Relaxed structures: Fm-3m Cu(110) on I4/mmm Bi2O2Se(112)

8 cells of Cu(110) on 2 of Bi2O2Se(112), with [1-12] along [3-1-1]; the film is strained by +3.6% and −1.4% in the plane and +0.0% along its normal. The learned potential PET-MAD placed the film on the substrate, for up to three pairs of terminations. DFT then relaxed up to 6 Å on each side of the interface, with the rest of the substrate held and the rest of the film rigid, and the same atoms of each slab alone.

The interface (Bi36Cu80O36Se18), relaxed in r2SCAN+rVV10:
170
Lattice="5.4935 6.7008 0 -5.4935 6.7008 0 0 0 48" pbc="T T F"
Bi -2.749 7.505 7.252
Bi 2.745 7.505 7.252
Se -0.007 2.231 7.613
O -4.059 5.794 7.59
O -1.439 5.794 7.589
O 1.435 5.794 7.59
O 4.054 5.794 7.589
Se -0.007 8.931 7.613
Bi -2.75 4.15 8.224
Bi 2.744 4.15 8.224
Bi -0.002 6.309 9.176
Bi -0.002 13.009 9.176
O -1.4 4.517 9.992
O 1.396 4.517 9.995
Se -2.748 7.884 9.977
Se 2.746 7.884 9.977
O -1.4 11.218 9.992
O 1.396 11.218 9.995
Bi 0.001 2.854 10.678
Bi 0.001 9.555 10.678
Bi -2.747 5.118 11.774
Bi 2.747 5.119 11.774
Se 0 0.055 12.509
O -1.373 3.405 12.509
O 1.373 3.405 12.509
Se 0 6.756 12.509
O -1.373 10.106 12.509
O 1.373 10.106 12.509
Bi -2.747 8.393 13.245
Bi 2.747 8.393 13.245
Bi 0 3.993 14.279
Bi 0 10.693 14.279
O -1.373 2.279 15.015
O 1.373 2.279 15.015
Se -2.747 5.63 15.015
Se 2.747 5.63 15.015
O -1.373 8.98 15.015
O 1.373 8.98 15.015
Bi 0 0.566 15.751
Bi 0 7.267 15.751
Bi -2.747 9.567 16.785
Bi 2.747 9.568 16.785
Se 0 4.504 17.52
O -4.12 7.854 17.52
O -1.373 7.854 17.52
O 1.373 7.854 17.52
O 4.12 7.854 17.52
Se 0 11.204 17.52
Bi -2.747 6.141 18.256
Bi 2.747 6.141 18.256
Bi 0 1.741 19.29
Bi 0 8.441 19.29
Se -2.747 3.378 20.026
Se 2.747 3.378 20.026
O -4.12 6.728 20.026
O -1.373 6.728 20.026
O 1.373 6.728 20.026
O 4.12 6.728 20.026
Bi 0 5.015 20.761
Bi 0 11.716 20.761
Bi -2.747 7.316 21.795
Bi 2.747 7.316 21.795
Se 0 2.252 22.531
O -4.12 5.602 22.531
O -1.373 5.602 22.531
O 1.373 5.602 22.531
O 4.12 5.602 22.531
Se 0 8.953 22.531
Bi -2.716 3.875 23.297
Bi 2.713 3.884 23.276
Bi 0.016 12.966 24.208
Bi -0.015 6.156 24.282
Se -2.765 7.794 24.945
Se 2.743 7.807 24.886
O -1.393 11.215 25.032
O 1.352 11.202 25.017
O -1.386 4.442 25.11
O 1.374 4.464 25.081
Bi 0.009 9.563 25.674
Bi -0.002 2.733 26.037
Bi 2.761 4.997 26.783
Bi -2.776 4.865 26.889
O 1.382 9.926 27.361
O -1.448 3.198 27.643
O 1.463 3.355 27.61
Se -0.038 6.651 27.632
O -1.268 10.224 27.561
Se -5.335 6.774 27.701
Bi 2.458 8.104 27.938
Bi -2.437 8.372 27.982
Cu -0.7 10.647 29.512
Cu 1.162 3.314 29.629
Cu -1.728 2.772 29.677
Cu 0.687 5.794 29.729
Cu 4.338 6.573 29.683
Cu -3.934 7.225 29.739
Cu 0.005 8.189 29.687
Cu -2.796 4.997 29.826
Cu -2.208 9.022 30.743
Cu 2.776 4.944 30.781
Cu 2.229 7.497 30.768
Cu 1.398 9.866 30.81
Cu -1.463 6.642 30.922
Cu -0.067 1.668 31.034
Cu -0.645 4.27 31.05
Cu 0.601 12.208 31.006
Cu 1.408 3.283 32.109
Cu 0.776 5.848 32.149
Cu 4.116 6.582 32.145
Cu 0.007 8.245 32.111
Cu -0.796 10.637 32.063
Cu -2.776 4.908 32.215
Cu -3.53 7.376 32.152
Cu 3.426 9.179 32.154
Cu -0.019 1.57 33.445
Cu 2.759 4.907 33.385
Cu -1.369 6.578 33.399
Cu 2.088 7.47 33.384
Cu -2.094 9.037 33.365
Cu 1.329 9.94 33.381
Cu 0.621 12.413 33.433
Cu -0.655 4.102 33.452
Cu 1.385 3.232 34.628
Cu 0.713 5.762 34.632
Cu 4.095 6.583 34.648
Cu -3.447 7.403 34.637
Cu -0.008 8.254 34.623
Cu 3.422 9.117 34.638
Cu -0.721 10.741 34.616
Cu -2.767 4.908 34.652
Cu -0.009 1.555 35.901
Cu -0.696 4.067 35.901
Cu 2.737 4.905 35.901
Cu -1.383 6.58 35.901
Cu 2.051 7.418 35.901
Cu -2.069 9.093 35.901
Cu 1.364 9.931 35.901
Cu 0.678 12.443 35.901
Cu 1.364 3.23 37.137
Cu -2.756 4.906 37.137
Cu 0.677 5.743 37.137
Cu 4.111 6.581 37.137
Cu -3.443 7.418 37.137
Cu -0.01 8.256 37.137
Cu 3.424 9.094 37.137
Cu -0.696 10.769 37.137
Cu -0.009 1.555 38.372
Cu -0.696 4.068 38.372
Cu 2.738 4.905 38.372
Cu -1.382 6.58 38.372
Cu 2.051 7.418 38.372
Cu -2.069 9.093 38.372
Cu 1.364 9.931 38.372
Cu 0.678 12.444 38.372
Cu 1.363 3.229 39.666
Cu -2.757 4.904 39.666
Cu 0.677 5.741 39.666
Cu 4.11 6.579 39.666
Cu -3.444 7.417 39.666
Cu -0.01 8.254 39.666
Cu 3.423 9.092 39.666
Cu -0.697 10.767 39.666
Cu -0.011 1.554 40.796
Cu -0.698 4.066 40.796
Cu 2.736 4.904 40.796
Cu -1.384 6.579 40.796
Cu 2.049 7.417 40.796
Cu -2.071 9.092 40.796
Cu 1.362 9.93 40.796
Cu 0.676 12.443 40.796

The strained slab of Fm-3m Cu(110) alone (Cu80), relaxed in r2SCAN+rVV10:
80
Lattice="5.4935 6.7008 0 -5.4935 6.7008 0 0 0 25.6" pbc="T T F"
Cu 1.361 3.221 7.246
Cu -2.759 4.896 7.246
Cu 0.674 5.734 7.246
Cu 4.108 6.572 7.246
Cu -3.446 7.409 7.246
Cu -0.012 8.247 7.246
Cu 3.421 9.085 7.246
Cu -0.699 10.76 7.246
Cu -0.012 1.546 8.37
Cu -0.699 4.059 8.37
Cu 2.735 4.896 8.37
Cu -1.385 6.572 8.37
Cu 2.048 7.409 8.37
Cu -2.072 9.084 8.37
Cu 1.361 9.922 8.37
Cu 0.675 12.435 8.37
Cu 1.362 3.221 9.675
Cu -2.758 4.896 9.675
Cu 0.675 5.734 9.675
Cu 4.108 6.571 9.675
Cu -3.445 7.409 9.675
Cu -0.012 8.246 9.675
Cu 3.422 9.084 9.675
Cu -0.699 10.759 9.675
Cu -0.012 1.546 10.911
Cu -0.698 4.058 10.911
Cu 2.735 4.896 10.911
Cu -1.385 6.571 10.911
Cu 2.048 7.409 10.911
Cu -2.072 9.084 10.911
Cu 1.362 9.921 10.911
Cu 0.675 12.434 10.911
Cu 1.362 3.22 12.163
Cu -2.758 4.896 12.163
Cu 0.675 5.733 12.163
Cu 4.109 6.571 12.163
Cu -3.445 7.408 12.163
Cu -0.011 8.246 12.163
Cu 3.422 9.084 12.163
Cu -0.698 10.759 12.163
Cu -0.011 1.545 13.423
Cu -0.698 4.058 13.423
Cu 2.735 4.895 13.423
Cu -1.385 6.571 13.423
Cu 2.049 7.408 13.423
Cu -2.071 9.083 13.423
Cu 1.362 9.921 13.423
Cu 0.675 12.434 13.423
Cu 1.362 3.221 14.658
Cu -2.759 4.896 14.658
Cu 0.675 5.734 14.658
Cu 4.108 6.571 14.658
Cu -3.445 7.409 14.658
Cu -0.012 8.246 14.658
Cu 3.422 9.084 14.658
Cu -0.698 10.759 14.658
Cu -0.011 1.545 15.893
Cu -0.698 4.058 15.893
Cu 2.736 4.896 15.893
Cu -1.385 6.571 15.893
Cu 2.049 7.409 15.893
Cu -2.071 9.084 15.893
Cu 1.362 9.921 15.893
Cu 0.676 12.434 15.893
Cu 1.361 3.219 17.187
Cu -2.759 4.894 17.187
Cu 0.674 5.732 17.187
Cu 4.108 6.569 17.187
Cu -3.446 7.407 17.187
Cu -0.012 8.245 17.187
Cu 3.421 9.082 17.187
Cu -0.699 10.757 17.187
Cu -0.013 1.544 18.317
Cu -0.7 4.057 18.317
Cu 2.734 4.894 18.317
Cu -1.386 6.57 18.317
Cu 2.047 7.407 18.317
Cu -2.073 9.082 18.317
Cu 1.36 9.92 18.317
Cu 0.674 12.433 18.317
